Relaxed surfaces of MgAu5Ba3 (Pmmn)

Miller indices refer to the conventional cell with roughly a = 4.6 Å, b = 4.5 Å, c = 25.7 Å. A slab's termination, or an adsorbate's site, needn't be the most stable one. Unless it was free, the lattice is the bulk crystal's, which may come from another functional.

A (001) slab with AuBaMg beyond the crystal's formula (16 Au, 10 Ba and 4 Mg atoms), relaxed in r2SCAN:
30
Lattice="4.4633 0 0 0 4.6179 0 0 0 55.7004" pbc="T T F"
Ba 3.347 3.463 8.143
Au 1.116 1.154 9.032
Au 1.116 3.463 10.733
Ba 3.347 1.154 11.956
Au 1.116 3.463 13.596
Mg 1.116 1.154 15.154
Mg 3.347 3.463 15.168
Au 3.347 1.154 16.723
Ba 1.116 3.463 18.39
Au 3.347 1.154 19.546
Au 3.347 3.463 21.121
Ba 1.116 1.154 22.428
Au 3.347 3.463 23.893
Au 1.116 3.463 25.715
Ba 3.347 1.154 26.401
Ba 1.116 3.463 29.3
Au 3.347 1.154 29.985
Au 1.116 1.154 31.807
Ba 3.347 3.463 33.273
Au 1.116 1.154 34.58
Au 1.116 3.463 36.154
Ba 3.347 1.154 37.311
Au 1.116 3.463 38.978
Mg 1.116 1.154 40.533
Mg 3.347 3.463 40.546
Au 3.347 1.154 42.105
Ba 1.116 3.463 43.744
Au 3.347 1.154 44.967
Au 3.347 3.463 46.669
Ba 1.116 1.154 47.557

A (001) slab with Au2Ba2Mg2 beyond the crystal's formula (12 Au, 8 Ba and 4 Mg atoms), relaxed in r2SCAN:
24
Lattice="4.4633 0 0 0 4.6179 0 0 0 47.6277" pbc="T T F"
Ba 3.347 1.154 8.171
Au 1.116 3.463 9.516
Mg 1.116 1.154 11.123
Mg 3.347 3.463 11.133
Au 3.347 1.154 12.684
Ba 1.116 3.463 14.372
Au 3.347 1.154 15.511
Au 3.347 3.463 17.085
Ba 1.116 1.154 18.4
Au 3.347 3.463 19.858
Au 1.116 3.463 21.672
Ba 3.347 1.154 22.366
Ba 1.116 3.463 25.262
Au 3.347 1.154 25.956
Au 1.116 1.154 27.77
Ba 3.347 3.463 29.228
Au 1.116 1.154 30.543
Au 1.116 3.463 32.116
Ba 3.347 1.154 33.255
Au 1.116 3.463 34.944
Mg 1.116 1.154 36.495
Mg 3.347 3.463 36.505
Au 3.347 1.154 38.112
Ba 1.116 3.463 39.456

A (001) slab (10 Au, 6 Ba and 2 Mg atoms), relaxed in r2SCAN:
18
Lattice="4.4633 0 0 0 4.6179 0 0 0 38.2869" pbc="T T F"
Ba 1.116 3.463 7.858
Au 3.347 1.154 8.655
Au 1.116 1.154 10.4
Ba 3.347 3.463 11.866
Au 1.116 1.154 13.171
Au 1.116 3.463 14.746
Ba 3.347 1.154 15.902
Au 1.116 3.463 17.577
Mg 1.116 1.154 19.141
Mg 3.347 3.463 19.146
Au 3.347 1.154 20.71
Ba 1.116 3.463 22.384
Au 3.347 1.154 23.541
Au 3.347 3.463 25.115
Ba 1.116 1.154 26.421
Au 3.347 3.463 27.887
Au 1.116 3.463 29.631
Ba 3.347 1.154 30.428

A (001) slab with Au8Ba6 beyond the crystal's formula (18 Au, 12 Ba and 2 Mg atoms), relaxed in r2SCAN:
32
Lattice="4.4633 0 0 0 4.6179 0 0 0 60.0771" pbc="T T F"
Ba 1.116 3.463 8.05
Au 3.347 1.154 8.94
Au 3.347 3.463 10.592
Ba 1.116 1.154 11.965
Au 3.347 3.463 13.371
Au 1.116 3.463 15.174
Ba 3.347 1.154 15.898
Ba 1.116 3.463 18.797
Au 3.347 1.154 19.459
Au 1.116 1.154 21.294
Ba 3.347 3.463 22.765
Au 1.116 1.154 24.068
Au 1.116 3.463 25.644
Ba 3.347 1.154 26.797
Au 1.116 3.463 28.473
Mg 1.116 1.154 30.036
Mg 3.347 3.463 30.041
Au 3.347 1.154 31.605
Ba 1.116 3.463 33.28
Au 3.347 1.154 34.433
Au 3.347 3.463 36.009
Ba 1.116 1.154 37.312
Au 3.347 3.463 38.784
Au 1.116 3.463 40.619
Ba 3.347 1.154 41.28
Ba 1.116 3.463 44.179
Au 3.347 1.154 44.903
Au 1.116 1.154 46.706
Ba 3.347 3.463 48.112
Au 1.116 1.154 49.485
Au 1.116 3.463 51.137
Ba 3.347 1.154 52.027

A (001) slab with Au4Ba4 beyond the crystal's formula (14 Au, 10 Ba and 2 Mg atoms), relaxed in r2SCAN:
26
Lattice="4.4633 0 0 0 4.6179 0 0 0 52.0044" pbc="T T F"
Ba 1.116 1.154 8.256
Au 3.347 3.463 9.242
Au 1.116 3.463 11.083
Ba 3.347 1.154 11.896
Ba 1.116 3.463 14.77
Au 3.347 1.154 15.431
Au 1.116 1.154 17.256
Ba 3.347 3.463 18.728
Au 1.116 1.154 20.034
Au 1.116 3.463 21.609
Ba 3.347 1.154 22.762
Au 1.116 3.463 24.439
Mg 1.116 1.154 26
Mg 3.347 3.463 26.004
Au 3.347 1.154 27.566
Ba 1.116 3.463 29.243
Au 3.347 1.154 30.396
Au 3.347 3.463 31.971
Ba 1.116 1.154 33.276
Au 3.347 3.463 34.748
Au 1.116 3.463 36.573
Ba 3.347 1.154 37.235
Ba 1.116 3.463 40.108
Au 3.347 1.154 40.921
Au 1.116 1.154 42.763
Ba 3.347 3.463 43.748

A (001) slab with Au18Ba12 beyond the crystal's formula (38 Au, 24 Ba and 4 Mg atoms), relaxed in r2SCAN:
66
Lattice="6.4223 0 0 0.2187 6.4186 0 0 0 63.4133" pbc="T T F"
Au 0.164 4.814 8.16
Ba 0.055 1.605 9.549
Ba 3.375 4.814 9.548
Au 3.266 1.605 10.539
Au 0.164 4.814 10.946
Au 1.686 0.078 12.264
Au 4.845 3.132 12.264
Ba 1.695 3.23 13.615
Ba 5.055 6.398 13.615
Au 1.619 0.013 15.044
Au 4.913 3.196 15.044
Au 0.055 1.605 16.852
Au 3.375 4.814 16.851
Ba 3.266 1.605 17.583
Ba 0.164 4.814 17.566
Ba 0.055 1.605 20.461
Ba 3.375 4.814 20.46
Au 3.266 1.605 21.143
Au 0.164 4.814 21.131
Au 1.712 3.213 22.965
Au 5.038 6.415 22.965
Ba 1.606 0 24.435
Ba 4.926 3.209 24.435
Au 4.817 0 25.74
Au 1.714 3.209 25.74
Au 0.055 1.605 27.316
Au 3.375 4.814 27.315
Ba 3.266 1.605 28.469
Ba 0.164 4.814 28.472
Au 0.055 1.605 30.146
Au 3.375 4.814 30.145
Mg 1.606 0 31.718
Mg 4.816 0 31.695
Mg 1.715 3.209 31.695
Mg 4.926 3.209 31.718
Au 3.266 1.605 33.268
Au 0.164 4.814 33.267
Ba 0.055 1.605 34.941
Ba 3.375 4.814 34.945
Au 3.266 1.605 36.098
Au 0.164 4.814 36.097
Au 1.605 0 37.673
Au 4.927 3.209 37.673
Ba 4.817 0 38.978
Ba 1.715 3.21 38.978
Au 1.603 0.004 40.448
Au 4.929 3.206 40.448
Au 0.055 1.605 42.282
Au 3.375 4.814 42.27
Ba 3.266 1.605 42.954
Ba 0.164 4.814 42.953
Ba 0.055 1.605 45.847
Ba 3.375 4.814 45.831
Au 3.266 1.605 46.562
Au 0.164 4.814 46.562
Au 1.728 3.222 48.369
Au 5.022 6.406 48.369
Ba 1.586 0.02 49.798
Ba 4.946 3.189 49.798
Au 1.796 3.287 51.149
Au 4.955 6.341 51.149
Au 0.055 1.605 52.468
Au 3.375 4.814 52.875
Ba 3.266 1.605 53.865
Ba 0.164 4.814 53.865
Au 0.055 1.605 55.253

A (001) slab with Au4Ba2Mg2 beyond the crystal's formula (34 Au, 20 Ba and 8 Mg atoms), relaxed in r2SCAN:
62
Lattice="6.4223 0 0 0.2187 6.4186 0 0 0 58.628" pbc="T T F"
Au 1.715 3.209 8.027
Ba 1.606 0 9.44
Ba 4.926 3.209 9.439
Au 4.817 0 10.466
Au 1.715 3.209 10.801
Au 6.418 1.548 12.21
Au 3.434 4.871 12.21
Ba 3.253 1.618 13.408
Ba 0.176 4.801 13.408
Au 6.468 1.596 15.059
Au 3.384 4.823 15.059
Mg 1.606 0 16.628
Mg 4.817 0 16.612
Mg 1.715 3.209 16.603
Mg 4.926 3.209 16.628
Au 3.261 1.609 18.181
Au 0.169 4.809 18.181
Ba 0.059 1.609 19.853
Ba 3.37 4.809 19.853
Au 3.274 1.596 21.007
Au 6.578 4.823 21.007
Au 1.606 0 22.582
Au 4.926 3.209 22.581
Ba 4.817 0 23.89
Ba 1.715 3.209 23.888
Au 1.606 0 25.356
Au 4.926 3.209 25.355
Au 6.476 1.605 27.176
Au 3.376 4.813 27.176
Ba 3.265 1.604 27.866
Ba 0.165 4.815 27.866
Ba 6.476 1.604 30.762
Ba 3.376 4.815 30.762
Au 3.265 1.605 31.452
Au 0.165 4.813 31.452
Au 4.817 0 33.272
Au 1.715 3.209 33.273
Ba 1.606 0 34.738
Ba 4.926 3.209 34.74
Au 4.817 0 36.046
Au 1.715 3.209 36.047
Au 0.063 1.596 37.621
Au 3.367 4.823 37.621
Ba 3.271 1.609 38.775
Ba 6.582 4.809 38.775
Au 6.472 1.609 40.447
Au 3.38 4.809 40.447
Mg 1.606 0 42.016
Mg 4.817 0 42
Mg 1.715 3.209 42
Mg 4.926 3.209 42.025
Au 3.257 1.596 43.569
Au 0.173 4.823 43.569
Ba 6.465 1.618 45.22
Ba 3.388 4.801 45.22
Au 3.207 1.548 46.418
Au 0.223 4.871 46.418
Au 4.926 3.209 47.827
Au 1.606 0 48.162
Ba 4.817 0 49.189
Ba 1.715 3.209 49.189
Au 4.926 3.209 50.601
